Relaxed structures from a DFT study of an ordered alloy with Pb on 1 of 16 Si sites in Si (Fd-3m); neutral Si15Pb cell of symmetry F-43m, in shear on (111) along [11-2]

They can include metastable forms, forms that only their symmetry keeps from distorting, and reference structures, such as a clean host or a free molecule. Many lattices were held, and may come from another functional.

The crystal with its guest (Si15Pb), relaxed in r2SCAN with the lattice free:
{"group": "F-43m", "cell": {"a": 11.052}, "sites": [["Pb", "4a", 0, 0, 0], ["Si", "4b", 0, 0, 0.5], ["Si", "16e", 0.1247, 0.1247, 0.3753], ["Si", "16e", 0.1328, 0.1328, 0.8672], ["Si", "24g", 0.0003, 0.25, 0.75]]}

The crystal with its guest (Si15Pb), relaxed in r2SCAN with its shear strain held at 1.4% and its other strains free:
{"group": "Cm", "cell": {"a": 13.476, "b": 7.826, "c": 7.864, "beta": 125.51}, "sites": [["Pb", "2a", 0.4994, 0.5, 0.9989], ["Si", "2a", 0.0001, 0.5, 0.0001], ["Si", "2a", 0.3673, 0.5, 0.6015], ["Si", "2a", 0.3675, 0.5, 0.1333], ["Si", "2a", 0.3754, 0, 0.1263], ["Si", "2a", 0.3754, 0, 0.6249], ["Si", "2a", 0.4998, 0.5, 0.4997], ["Si", "2a", 0.4999, 0, 0.4998], ["Si", "4b", 0.125, 0.2508, 0.6251], ["Si", "4b", 0.1329, 0.2655, 0.133], ["Si", "4b", 0.2498, 0.2503, 0.4993], ["Si", "4b", 0.2499, 0.2504, 0.0003]]}

The crystal with its guest (Si15Pb), relaxed in r2SCAN with its shear strain held at 3.5% and its other strains free:
{"group": "Cm", "cell": {"a": 13.393, "b": 7.841, "c": 7.938, "beta": 125.94}, "sites": [["Pb", "2a", 0.4985, 0.5, 0.9972], ["Si", "2a", 0.0001, 0, 0.4996], ["Si", "2a", 0.3674, 0.5, 0.6011], ["Si", "2a", 0.3679, 0.5, 0.1341], ["Si", "2a", 0.3756, 0, 0.1267], ["Si", "2a", 0.3757, 0, 0.6252], ["Si", "2a", 0.4997, 0, 0.4995], ["Si", "2a", 0.4998, 0, 0.9997], ["Si", "4b", 0.1254, 0.251, 0.6259], ["Si", "4b", 0.133, 0.2653, 0.1334], ["Si", "4b", 0.2495, 0.2502, 0.4987], ["Si", "4b", 0.2498, 0.2505, 0.0004]]}

The crystal with its guest (Si15Pb), relaxed in r2SCAN with its shear strain held at 7% and its other strains free:
{"group": "Cm", "cell": {"a": 13.264, "b": 7.869, "c": 8.061, "beta": 126.74}, "sites": [["Pb", "2a", 0.4968, 0.5, 0.9947], ["Si", "2a", 0.0004, 0, 0.4996], ["Si", "2a", 0.3676, 0.5, 0.6005], ["Si", "2a", 0.3684, 0.5, 0.1352], ["Si", "2a", 0.376, 0, 0.1275], ["Si", "2a", 0.376, 0, 0.6257], ["Si", "2a", 0.4992, 0, 0.9991], ["Si", "2a", 0.4994, 0, 0.4991], ["Si", "4b", 0.1262, 0.2512, 0.627], ["Si", "4b", 0.1332, 0.2651, 0.134], ["Si", "4b", 0.2491, 0.25, 0.4978], ["Si", "4b", 0.2495, 0.2504, 0.0005]]}

The crystal with its guest (Si15Pb), relaxed in r2SCAN with its shear strain held at 10.5% and its other strains free:
{"group": "Cm", "cell": {"a": 13.151, "b": 7.895, "c": 8.185, "beta": 127.66}, "sites": [["Pb", "2a", 0.005, 0, 0.0075], ["Si", "2a", 0.0009, 0.5, 0.5012], ["Si", "2a", 0.0014, 0.5, 0.0017], ["Si", "2a", 0.1234, 0.5, 0.3739], ["Si", "2a", 0.1234, 0.5, 0.8717], ["Si", "2a", 0.1312, 0, 0.8635], ["Si", "2a", 0.1322, 0, 0.4], ["Si", "2a", 0.4993, 0.5, 0.5003], ["Si", "4b", 0.2509, 0.2498, 0.9998], ["Si", "4b", 0.2514, 0.2503, 0.5029], ["Si", "4b", 0.3663, 0.235, 0.8653], ["Si", "4b", 0.3729, 0.2485, 0.3721]]}

The crystal with its guest (Si15Pb), relaxed in r2SCAN with its shear strain held at 14% and its other strains free:
{"group": "Cm", "cell": {"a": 13.048, "b": 7.923, "c": 8.307, "beta": 128.68}, "sites": [["Pb", "2a", 0.493, 0.5, 0.9907], ["Si", "2a", 0.0009, 0, 0.4999], ["Si", "2a", 0.3681, 0.5, 0.5997], ["Si", "2a", 0.369, 0.5, 0.1378], ["Si", "2a", 0.3772, 0, 0.6266], ["Si", "2a", 0.3773, 0, 0.129], ["Si", "2a", 0.4979, 0, 0.9975], ["Si", "2a", 0.4987, 0, 0.4983], ["Si", "4b", 0.128, 0.2517, 0.6288], ["Si", "4b", 0.1343, 0.265, 0.1353], ["Si", "4b", 0.2481, 0.2495, 0.4964], ["Si", "4b", 0.2486, 0.2498, 0.9997]]}

The crystal with its guest (Si15Pb), relaxed in r2SCAN with its shear strain held at 17.5% and its other strains free:
{"group": "Cm", "cell": {"a": 12.956, "b": 7.947, "c": 8.429, "beta": 129.74}, "sites": [["Pb", "2a", 0.4907, 0.5, 0.9885], ["Si", "2a", 0.0013, 0, 0.5004], ["Si", "2a", 0.3684, 0.5, 0.5987], ["Si", "2a", 0.3691, 0.5, 0.1392], ["Si", "2a", 0.3781, 0, 0.6272], ["Si", "2a", 0.3782, 0, 0.1302], ["Si", "2a", 0.497, 0, 0.9965], ["Si", "2a", 0.4982, 0, 0.4979], ["Si", "4b", 0.1291, 0.2521, 0.6298], ["Si", "4b", 0.1351, 0.2652, 0.1361], ["Si", "4b", 0.2474, 0.2491, 0.4958], ["Si", "4b", 0.2479, 0.2493, 0.9989]]}

The crystal with its guest (Si15Pb), relaxed in r2SCAN with its shear strain held at 21% and its other strains free:
{"group": "Cm", "cell": {"a": 12.88, "b": 7.963, "c": 8.552, "beta": 130.86}, "sites": [["Pb", "2a", 0.488, 0.5, 0.986], ["Si", "2a", 0.0018, 0, 0.5011], ["Si", "2a", 0.3687, 0.5, 0.5973], ["Si", "2a", 0.3693, 0.5, 0.1412], ["Si", "2a", 0.3792, 0, 0.6278], ["Si", "2a", 0.3794, 0, 0.1317], ["Si", "2a", 0.4957, 0, 0.9952], ["Si", "2a", 0.4977, 0, 0.4974], ["Si", "4b", 0.1306, 0.2525, 0.6311], ["Si", "4b", 0.136, 0.2656, 0.137], ["Si", "4b", 0.2466, 0.2487, 0.4951], ["Si", "4b", 0.247, 0.2488, 0.9979]]}

The crystal with its guest (Si15Pb), relaxed in r2SCAN with its shear strain held at 24.5% and its other strains free:
{"group": "Cm", "cell": {"a": 12.812, "b": 7.989, "c": 8.671, "beta": 132.05}, "sites": [["Pb", "2a", 0.0145, 0, 0.0158], ["Si", "2a", 0.0031, 0.5, 0.5032], ["Si", "2a", 0.0057, 0.5, 0.0061], ["Si", "2a", 0.1196, 0.5, 0.867], ["Si", "2a", 0.1198, 0.5, 0.3718], ["Si", "2a", 0.1304, 0, 0.857], ["Si", "2a", 0.1306, 0, 0.4035], ["Si", "2a", 0.4976, 0.5, 0.498], ["Si", "4b", 0.254, 0.2515, 0.0032], ["Si", "4b", 0.2543, 0.2515, 0.5055], ["Si", "4b", 0.3631, 0.234, 0.8625], ["Si", "4b", 0.3679, 0.247, 0.3676]]}

The crystal with its guest (Si15Pb), relaxed in r2SCAN with its shear strain held at 28% and its other strains free:
{"group": "Cm", "cell": {"a": 12.743, "b": 8.026, "c": 8.786, "beta": 133.25}, "sites": [["Pb", "2a", 0.4836, 0.5, 0.9827], ["Si", "2a", 0.0033, 0, 0.503], ["Si", "2a", 0.37, 0.5, 0.5955], ["Si", "2a", 0.3702, 0.5, 0.1449], ["Si", "2a", 0.3809, 0, 0.6283], ["Si", "2a", 0.381, 0, 0.1339], ["Si", "2a", 0.4925, 0, 0.9923], ["Si", "2a", 0.496, 0, 0.4959], ["Si", "4b", 0.1334, 0.2536, 0.6336], ["Si", "4b", 0.1377, 0.2668, 0.1381], ["Si", "4b", 0.245, 0.2485, 0.4941], ["Si", "4b", 0.2451, 0.2485, 0.9958]]}

The crystal with its guest (Si15Pb), relaxed in r2SCAN with its shear strain held at 35% and its other strains free:
{"group": "Cm", "cell": {"a": 12.611, "b": 8.066, "c": 8.836, "beta": 134.32}, "sites": [["Pb", "2a", 0.0003, 0, 0.0221], ["Si", "2a", 0, 0.5, 0.0121], ["Si", "2a", 0.0001, 0, 0.5069], ["Si", "2a", 0.0002, 0.5, 0.4948], ["Si", "2a", 0.2219, 0.5, 0.8506], ["Si", "2a", 0.2469, 0, 0.8638], ["Si", "2a", 0.253, 0.5, 0.3698], ["Si", "2a", 0.278, 0, 0.4065], ["Si", "4b", 0.2494, 0.2482, 0.007], ["Si", "4b", 0.2507, 0.2517, 0.5082], ["Si", "4b", 0.4998, 0.2312, 0.8587], ["Si", "4b", 0.5, 0.255, 0.3627]]}

The crystal with its guest (Si15Pb), relaxed in r2SCAN with its shear strain held at 31.5% and its other strains free:
{"group": "Cm", "cell": {"a": 12.685, "b": 8.053, "c": 8.903, "beta": 134.44}, "sites": [["Pb", "2a", 0.4812, 0.5, 0.981], ["Si", "2a", 0.0042, 0, 0.5041], ["Si", "2a", 0.3705, 0.5, 0.1468], ["Si", "2a", 0.3707, 0.5, 0.5948], ["Si", "2a", 0.3817, 0, 0.6289], ["Si", "2a", 0.3821, 0, 0.135], ["Si", "2a", 0.4905, 0, 0.9903], ["Si", "2a", 0.4949, 0, 0.4948], ["Si", "4b", 0.135, 0.2542, 0.635], ["Si", "4b", 0.1392, 0.2677, 0.1393], ["Si", "4b", 0.244, 0.2484, 0.4932], ["Si", "4b", 0.244, 0.2483, 0.9946]]}

The crystal with its guest (Si15Pb), relaxed in r2SCAN with its shear strain held at 38.5% and its other strains free:
{"group": "Cm", "cell": {"a": 12.517, "b": 8.066, "c": 8.625, "beta": 133.05}, "sites": [["Pb", "2a", 0.0009, 0, 0.0276], ["Si", "2a", 0.0002, 0.5, 0.016], ["Si", "2a", 0.0002, 0, 0.5087], ["Si", "2a", 0.0005, 0.5, 0.4927], ["Si", "2a", 0.218, 0.5, 0.8466], ["Si", "2a", 0.2461, 0, 0.861], ["Si", "2a", 0.2534, 0.5, 0.3685], ["Si", "2a", 0.2806, 0, 0.408], ["Si", "4b", 0.0001, 0.2439, 0.3594], ["Si", "4b", 0.2493, 0.2478, 0.0091], ["Si", "4b", 0.2515, 0.2517, 0.511], ["Si", "4b", 0.4992, 0.2296, 0.8559]]}

The crystal with its guest (Si15Pb), relaxed in PBEsol with the lattice free:
{"group": "F-43m", "cell": {"a": 11.04}, "sites": [["Pb", "4a", 0, 0, 0], ["Si", "4b", 0, 0, 0.5], ["Si", "16e", 0.1247, 0.1247, 0.3753], ["Si", "16e", 0.133, 0.133, 0.867], ["Si", "24g", 0, 0.25, 0.75]]}

The crystal with its guest (Si15Pb), relaxed in PBEsol with its shear strain held at 1.4% and its other strains free:
{"group": "Cm", "cell": {"a": 13.46, "b": 7.817, "c": 7.854, "beta": 125.51}, "sites": [["Pb", "2a", 0.4996, 0.5, 0.9992], ["Si", "2a", 0.0001, 0, 0.4998], ["Si", "2a", 0.3671, 0.5, 0.6011], ["Si", "2a", 0.3673, 0.5, 0.1335], ["Si", "2a", 0.3754, 0, 0.1263], ["Si", "2a", 0.3754, 0, 0.6249], ["Si", "2a", 0.4998, 0, 0.9997], ["Si", "2a", 0.4998, 0, 0.4997], ["Si", "4b", 0.125, 0.2508, 0.6252], ["Si", "4b", 0.1331, 0.2659, 0.1333], ["Si", "4b", 0.2498, 0.25, 0.4995], ["Si", "4b", 0.2499, 0.2501, 0.9999]]}

The crystal with its guest (Si15Pb), relaxed in PBEsol with its shear strain held at 3.5% and its other strains free:
{"group": "Cm", "cell": {"a": 13.375, "b": 7.834, "c": 7.927, "beta": 125.95}, "sites": [["Pb", "2a", 0.4984, 0.5, 0.997], ["Si", "2a", 0.0004, 0, 0.4998], ["Si", "2a", 0.3671, 0.5, 0.6004], ["Si", "2a", 0.3676, 0.5, 0.1343], ["Si", "2a", 0.3756, 0, 0.1268], ["Si", "2a", 0.3757, 0, 0.6253], ["Si", "2a", 0.4995, 0, 0.9994], ["Si", "2a", 0.4997, 0, 0.4994], ["Si", "4b", 0.1255, 0.251, 0.626], ["Si", "4b", 0.1332, 0.2657, 0.1337], ["Si", "4b", 0.2495, 0.2498, 0.499], ["Si", "4b", 0.2497, 0.2501, 0.0001]]}

The crystal with its guest (Si15Pb), relaxed in PBEsol with its shear strain held at 7% and its other strains free:
{"group": "Cm", "cell": {"a": 13.246, "b": 7.861, "c": 8.049, "beta": 126.76}, "sites": [["Pb", "2a", 0.4959, 0.5, 0.9933], ["Si", "2a", 0.001, 0, 0.5], ["Si", "2a", 0.3669, 0.5, 0.5987], ["Si", "2a", 0.3681, 0.5, 0.1357], ["Si", "2a", 0.3763, 0, 0.1278], ["Si", "2a", 0.3765, 0, 0.6262], ["Si", "2a", 0.4992, 0, 0.999], ["Si", "2a", 0.4995, 0, 0.4991], ["Si", "4b", 0.1265, 0.2513, 0.6274], ["Si", "4b", 0.1335, 0.265, 0.1344], ["Si", "4b", 0.2489, 0.2493, 0.4981], ["Si", "4b", 0.2495, 0.2499, 0.0002]]}

The crystal with its guest (Si15Pb), relaxed in PBEsol with its shear strain held at 10.5% and its other strains free:
{"group": "Cm", "cell": {"a": 13.13, "b": 7.886, "c": 8.17, "beta": 127.7}, "sites": [["Pb", "2a", 0.4936, 0.5, 0.991], ["Si", "2a", 0.0013, 0, 0.5004], ["Si", "2a", 0.367, 0.5, 0.598], ["Si", "2a", 0.3682, 0.5, 0.1371], ["Si", "2a", 0.3772, 0, 0.6269], ["Si", "2a", 0.3772, 0, 0.1288], ["Si", "2a", 0.4986, 0, 0.9982], ["Si", "2a", 0.4991, 0, 0.4987], ["Si", "4b", 0.1274, 0.2516, 0.6284], ["Si", "4b", 0.1341, 0.2648, 0.1351], ["Si", "4b", 0.2484, 0.2489, 0.4972], ["Si", "4b", 0.249, 0.2494, 0.9997]]}

The crystal with its guest (Si15Pb), relaxed in PBEsol with its shear strain held at 14% and its other strains free:
{"group": "Cm", "cell": {"a": 13.024, "b": 7.909, "c": 8.291, "beta": 128.71}, "sites": [["Pb", "2a", 0.4914, 0.5, 0.9889], ["Si", "2a", 0.0016, 0, 0.5007], ["Si", "2a", 0.3673, 0.5, 0.5973], ["Si", "2a", 0.3681, 0.5, 0.1386], ["Si", "2a", 0.3781, 0, 0.6276], ["Si", "2a", 0.3783, 0, 0.1301], ["Si", "2a", 0.4977, 0, 0.9971], ["Si", "2a", 0.4987, 0, 0.4983], ["Si", "4b", 0.1285, 0.252, 0.6294], ["Si", "4b", 0.1349, 0.265, 0.136], ["Si", "4b", 0.2477, 0.2485, 0.4966], ["Si", "4b", 0.2482, 0.2488, 0.9988]]}

The crystal with its guest (Si15Pb), relaxed in PBEsol with its shear strain held at 17.5% and its other strains free:
{"group": "Cm", "cell": {"a": 12.938, "b": 7.922, "c": 8.414, "beta": 129.8}, "sites": [["Pb", "2a", 0.4884, 0.5, 0.9861], ["Si", "2a", 0.002, 0, 0.5011], ["Si", "2a", 0.3675, 0.5, 0.5959], ["Si", "2a", 0.3681, 0.5, 0.1401], ["Si", "2a", 0.3794, 0, 0.6285], ["Si", "2a", 0.3797, 0, 0.1316], ["Si", "2a", 0.4965, 0, 0.9959], ["Si", "2a", 0.4981, 0, 0.4978], ["Si", "4b", 0.13, 0.2524, 0.6308], ["Si", "4b", 0.136, 0.2652, 0.1371], ["Si", "4b", 0.2469, 0.248, 0.4958], ["Si", "4b", 0.2473, 0.2481, 0.9978]]}

The crystal with its guest (Si15Pb), relaxed in PBEsol with its shear strain held at 21% and its other strains free:
{"group": "Cm", "cell": {"a": 12.852, "b": 7.948, "c": 8.531, "beta": 130.94}, "sites": [["Pb", "2a", 0.4858, 0.5, 0.9842], ["Si", "2a", 0.0027, 0, 0.5021], ["Si", "2a", 0.3679, 0.5, 0.5949], ["Si", "2a", 0.3681, 0.5, 0.1419], ["Si", "2a", 0.3805, 0, 0.6291], ["Si", "2a", 0.3808, 0, 0.133], ["Si", "2a", 0.4952, 0, 0.9946], ["Si", "2a", 0.4974, 0, 0.4972], ["Si", "4b", 0.1315, 0.2529, 0.6319], ["Si", "4b", 0.1369, 0.2656, 0.1379], ["Si", "4b", 0.246, 0.2476, 0.4952], ["Si", "4b", 0.2463, 0.2476, 0.9966]]}

The crystal with its guest (Si15Pb), relaxed in PBEsol with its shear strain held at 24.5% and its other strains free:
{"group": "Cm", "cell": {"a": 12.772, "b": 7.983, "c": 8.642, "beta": 132.13}, "sites": [["Pb", "2a", 0.4832, 0.5, 0.9821], ["Si", "2a", 0.0037, 0, 0.5032], ["Si", "2a", 0.3682, 0.5, 0.5933], ["Si", "2a", 0.3683, 0.5, 0.1435], ["Si", "2a", 0.3816, 0, 0.6296], ["Si", "2a", 0.3818, 0, 0.1343], ["Si", "2a", 0.4937, 0, 0.9934], ["Si", "2a", 0.4966, 0, 0.4965], ["Si", "4b", 0.133, 0.2536, 0.6333], ["Si", "4b", 0.1379, 0.2662, 0.1385], ["Si", "4b", 0.2452, 0.2473, 0.4947], ["Si", "4b", 0.2454, 0.2473, 0.9956]]}

The crystal with its guest (Si15Pb), relaxed in PBEsol with its shear strain held at 28% and its other strains free:
{"group": "Cm", "cell": {"a": 12.696, "b": 8.01, "c": 8.754, "beta": 133.31}, "sites": [["Pb", "2a", 0.0197, 0, 0.0205], ["Si", "2a", 0.0045, 0.5, 0.5046], ["Si", "2a", 0.0083, 0.5, 0.0085], ["Si", "2a", 0.1171, 0.5, 0.8644], ["Si", "2a", 0.1172, 0.5, 0.3695], ["Si", "2a", 0.1313, 0, 0.8548], ["Si", "2a", 0.1317, 0, 0.4083], ["Si", "2a", 0.4952, 0.5, 0.4956], ["Si", "4b", 0.2557, 0.253, 0.0054], ["Si", "4b", 0.2559, 0.253, 0.5062], ["Si", "4b", 0.3607, 0.233, 0.8603], ["Si", "4b", 0.3653, 0.2458, 0.365]]}

The crystal with its guest (Si15Pb), relaxed in PBEsol with its shear strain held at 31.5% and its other strains free:
{"group": "Cm", "cell": {"a": 12.646, "b": 8.002, "c": 8.876, "beta": 134.48}, "sites": [["Pb", "2a", 0.4758, 0.5, 0.9753], ["Si", "2a", 0.0063, 0, 0.5063], ["Si", "2a", 0.3685, 0.5, 0.5894], ["Si", "2a", 0.3692, 0.5, 0.1482], ["Si", "2a", 0.3849, 0, 0.6324], ["Si", "2a", 0.385, 0, 0.1378], ["Si", "2a", 0.4891, 0, 0.9891], ["Si", "2a", 0.4938, 0, 0.4938], ["Si", "4b", 0.1374, 0.2553, 0.6376], ["Si", "4b", 0.1417, 0.268, 0.1418], ["Si", "4b", 0.2421, 0.2463, 0.4919], ["Si", "4b", 0.2425, 0.2465, 0.9926]]}

The crystal with its guest (Si15Pb), relaxed in PBEsol with its shear strain held at 29.75% and its other strains free:
{"group": "Cm", "cell": {"a": 12.663, "b": 8.012, "c": 8.813, "beta": 133.87}, "sites": [["Pb", "2a", 0.4785, 0.5, 0.9778], ["Si", "2a", 0.0054, 0, 0.5053], ["Si", "2a", 0.3684, 0.5, 0.591], ["Si", "2a", 0.3689, 0.5, 0.1467], ["Si", "2a", 0.3836, 0, 0.6312], ["Si", "2a", 0.3838, 0, 0.1364], ["Si", "2a", 0.4905, 0, 0.9903], ["Si", "2a", 0.4948, 0, 0.4946], ["Si", "4b", 0.1358, 0.2547, 0.636], ["Si", "4b", 0.1404, 0.2675, 0.1407], ["Si", "4b", 0.2433, 0.2468, 0.493], ["Si", "4b", 0.2435, 0.2468, 0.9936]]}

The crystal with its guest (Si15Pb), relaxed in PBEsol with its shear strain held at 26.86% and its other strains free:
{"group": "Cm", "cell": {"a": 12.719, "b": 8.003, "c": 8.718, "beta": 132.91}, "sites": [["Pb", "2a", 0.4813, 0.5, 0.9806], ["Si", "2a", 0.0044, 0, 0.5039], ["Si", "2a", 0.3683, 0.5, 0.1445], ["Si", "2a", 0.3685, 0.5, 0.5926], ["Si", "2a", 0.3821, 0, 0.6299], ["Si", "2a", 0.3828, 0, 0.1353], ["Si", "2a", 0.4925, 0, 0.9921], ["Si", "2a", 0.4959, 0, 0.4958], ["Si", "4b", 0.134, 0.254, 0.6343], ["Si", "4b", 0.1388, 0.2667, 0.1393], ["Si", "4b", 0.2445, 0.2472, 0.4941], ["Si", "4b", 0.2448, 0.247, 0.9949]]}

The crystal with its guest (Si15Pb), relaxed in RPBE with the lattice free:
{"group": "F-43m", "cell": {"a": 11.182}, "sites": [["Pb", "4a", 0, 0, 0], ["Si", "4b", 0, 0, 0.5], ["Si", "16e", 0.1247, 0.1247, 0.6247], ["Si", "16e", 0.1331, 0.1331, 0.1331], ["Si", "24g", 0.0004, 0.25, 0.25]]}

The crystal with its guest (Si15Pb), relaxed in RPBE with its shear strain held at 1.4% and its other strains free:
{"group": "Cm", "cell": {"a": 13.636, "b": 7.918, "c": 7.956, "beta": 125.53}, "sites": [["Pb", "2a", 0.0005, 0, 0.0009], ["Si", "2a", 0.0001, 0.5, 0.5002], ["Si", "2a", 0.0003, 0, 0.5004], ["Si", "2a", 0.1245, 0.5, 0.3752], ["Si", "2a", 0.1246, 0.5, 0.8737], ["Si", "2a", 0.1328, 0, 0.8664], ["Si", "2a", 0.133, 0, 0.3995], ["Si", "2a", 0.4998, 0, 0.9998], ["Si", "4b", 0.2501, 0.2495, 0.9995], ["Si", "4b", 0.2502, 0.2496, 0.5008], ["Si", "4b", 0.3668, 0.2339, 0.8667], ["Si", "4b", 0.3751, 0.2492, 0.3749]]}

The crystal with its guest (Si15Pb), relaxed in RPBE with its shear strain held at 3.5% and its other strains free:
{"group": "Cm", "cell": {"a": 13.55, "b": 7.933, "c": 8.031, "beta": 125.93}, "sites": [["Pb", "2a", 0.4986, 0.5, 0.9974], ["Si", "2a", 0.3671, 0.5, 0.6003], ["Si", "2a", 0.3676, 0.5, 0.1344], ["Si", "2a", 0.3756, 0, 0.1268], ["Si", "2a", 0.3757, 0, 0.6252], ["Si", "2a", 0.4997, 0, 0.4995], ["Si", "2a", 0.4999, 0, 0.9998], ["Si", "2a", 0.4999, 0.5, 0.4994], ["Si", "4b", 0.1254, 0.251, 0.6258], ["Si", "4b", 0.1333, 0.266, 0.1337], ["Si", "4b", 0.2496, 0.2503, 0.4986], ["Si", "4b", 0.2498, 0.2505, 0.0005]]}

The crystal with its guest (Si15Pb), relaxed in RPBE with its shear strain held at 7% and its other strains free:
{"group": "Cm", "cell": {"a": 13.418, "b": 7.961, "c": 8.155, "beta": 126.73}, "sites": [["Pb", "2a", 0.4969, 0.5, 0.9948], ["Si", "2a", 0.0002, 0, 0.4994], ["Si", "2a", 0.3672, 0.5, 0.5997], ["Si", "2a", 0.3681, 0.5, 0.1355], ["Si", "2a", 0.376, 0, 0.1275], ["Si", "2a", 0.3761, 0, 0.6257], ["Si", "2a", 0.4994, 0, 0.9993], ["Si", "2a", 0.4994, 0, 0.4991], ["Si", "4b", 0.1261, 0.2512, 0.6268], ["Si", "4b", 0.1336, 0.2658, 0.1344], ["Si", "4b", 0.2491, 0.2501, 0.4979], ["Si", "4b", 0.2495, 0.2505, 0.0005]]}

The crystal with its guest (Si15Pb), relaxed in RPBE with its shear strain held at 10.5% and its other strains free:
{"group": "Cm", "cell": {"a": 13.303, "b": 7.987, "c": 8.28, "beta": 127.65}, "sites": [["Pb", "2a", 0.4951, 0.5, 0.9927], ["Si", "2a", 0.0005, 0, 0.4995], ["Si", "2a", 0.3674, 0.5, 0.599], ["Si", "2a", 0.3684, 0.5, 0.1368], ["Si", "2a", 0.3766, 0, 0.1283], ["Si", "2a", 0.3766, 0, 0.6261], ["Si", "2a", 0.4988, 0, 0.9985], ["Si", "2a", 0.4991, 0, 0.4988], ["Si", "4b", 0.1269, 0.2515, 0.6277], ["Si", "4b", 0.1341, 0.2657, 0.1351], ["Si", "4b", 0.2486, 0.2498, 0.4971], ["Si", "4b", 0.2491, 0.2502, 0.0002]]}

The crystal with its guest (Si15Pb), relaxed in RPBE with its shear strain held at 14% and its other strains free:
{"group": "Cm", "cell": {"a": 13.196, "b": 8.014, "c": 8.402, "beta": 128.66}, "sites": [["Pb", "2a", 0.0069, 0, 0.0092], ["Si", "2a", 0.0013, 0.5, 0.5016], ["Si", "2a", 0.0019, 0.5, 0.0023], ["Si", "2a", 0.1226, 0.5, 0.8708], ["Si", "2a", 0.1227, 0.5, 0.3734], ["Si", "2a", 0.1316, 0, 0.8618], ["Si", "2a", 0.1323, 0, 0.4016], ["Si", "2a", 0.4992, 0.5, 0.5001], ["Si", "4b", 0.2515, 0.2503, 0.0005], ["Si", "4b", 0.2519, 0.2505, 0.5035], ["Si", "4b", 0.3652, 0.2342, 0.8642], ["Si", "4b", 0.3722, 0.2483, 0.3714]]}

The crystal with its guest (Si15Pb), relaxed in RPBE with its shear strain held at 17.5% and its other strains free:
{"group": "Cm", "cell": {"a": 13.102, "b": 8.036, "c": 8.525, "beta": 129.73}, "sites": [["Pb", "2a", 0.4906, 0.5, 0.9885], ["Si", "2a", 0.0012, 0, 0.5003], ["Si", "2a", 0.3678, 0.5, 0.597], ["Si", "2a", 0.3684, 0.5, 0.1397], ["Si", "2a", 0.3783, 0, 0.6273], ["Si", "2a", 0.3785, 0, 0.1305], ["Si", "2a", 0.4971, 0, 0.9966], ["Si", "2a", 0.4983, 0, 0.498], ["Si", "4b", 0.129, 0.2521, 0.6296], ["Si", "4b", 0.1357, 0.2661, 0.1368], ["Si", "4b", 0.2474, 0.249, 0.496], ["Si", "4b", 0.2478, 0.2491, 0.9987]]}

The crystal with its guest (Si15Pb), relaxed in RPBE with its shear strain held at 21% and its other strains free:
{"group": "Cm", "cell": {"a": 13.024, "b": 8.051, "c": 8.648, "beta": 130.87}, "sites": [["Pb", "2a", 0.0125, 0, 0.0143], ["Si", "2a", 0.0023, 0.5, 0.5025], ["Si", "2a", 0.0041, 0.5, 0.0046], ["Si", "2a", 0.1202, 0.5, 0.8679], ["Si", "2a", 0.1204, 0.5, 0.3719], ["Si", "2a", 0.1316, 0, 0.8583], ["Si", "2a", 0.1321, 0, 0.4047], ["Si", "2a", 0.4983, 0.5, 0.4989], ["Si", "4b", 0.2531, 0.2515, 0.0025], ["Si", "4b", 0.2535, 0.2515, 0.5048], ["Si", "4b", 0.3632, 0.2335, 0.8622], ["Si", "4b", 0.3694, 0.2475, 0.369]]}

The crystal with its guest (Si15Pb), relaxed in RPBE with its shear strain held at 24.5% and its other strains free:
{"group": "Cm", "cell": {"a": 12.957, "b": 8.076, "c": 8.769, "beta": 132.07}, "sites": [["Pb", "2a", 0.4847, 0.5, 0.9835], ["Si", "2a", 0.0026, 0, 0.5022], ["Si", "2a", 0.3683, 0.5, 0.5937], ["Si", "2a", 0.3686, 0.5, 0.1438], ["Si", "2a", 0.3807, 0, 0.6285], ["Si", "2a", 0.381, 0, 0.1335], ["Si", "2a", 0.4944, 0, 0.9941], ["Si", "2a", 0.497, 0, 0.4968], ["Si", "4b", 0.1322, 0.2532, 0.6325], ["Si", "4b", 0.1378, 0.2671, 0.1384], ["Si", "4b", 0.2455, 0.2481, 0.4946], ["Si", "4b", 0.2459, 0.2481, 0.9964]]}

The crystal with its guest (Si15Pb), relaxed in RPBE with its shear strain held at 31.5% and its other strains free:
{"group": "Cm", "cell": {"a": 12.823, "b": 8.123, "c": 9.0, "beta": 134.46}, "sites": [["Pb", "2a", 0.4788, 0.5, 0.9785], ["Si", "2a", 0.0045, 0, 0.5044], ["Si", "2a", 0.3685, 0.5, 0.5897], ["Si", "2a", 0.3686, 0.5, 0.1476], ["Si", "2a", 0.3833, 0, 0.6304], ["Si", "2a", 0.3834, 0, 0.1364], ["Si", "2a", 0.4906, 0, 0.9905], ["Si", "2a", 0.495, 0, 0.495], ["Si", "4b", 0.1357, 0.2544, 0.6357], ["Si", "4b", 0.1411, 0.269, 0.1413], ["Si", "4b", 0.2433, 0.2473, 0.4931], ["Si", "4b", 0.2435, 0.2473, 0.9936]]}

The crystal with its guest (Si15Pb), relaxed in RPBE with its shear strain held at 28% and its other strains free:
{"group": "Cm", "cell": {"a": 12.877, "b": 8.112, "c": 8.88, "beta": 133.26}, "sites": [["Pb", "2a", 0.4826, 0.5, 0.982], ["Si", "2a", 0.0033, 0, 0.503], ["Si", "2a", 0.3685, 0.5, 0.1452], ["Si", "2a", 0.3687, 0.5, 0.5925], ["Si", "2a", 0.3815, 0, 0.629], ["Si", "2a", 0.382, 0, 0.1348], ["Si", "2a", 0.4928, 0, 0.9925], ["Si", "2a", 0.4961, 0, 0.496], ["Si", "4b", 0.1335, 0.2537, 0.6336], ["Si", "4b", 0.1391, 0.268, 0.1395], ["Si", "4b", 0.2448, 0.2479, 0.4942], ["Si", "4b", 0.2449, 0.2477, 0.9952]]}
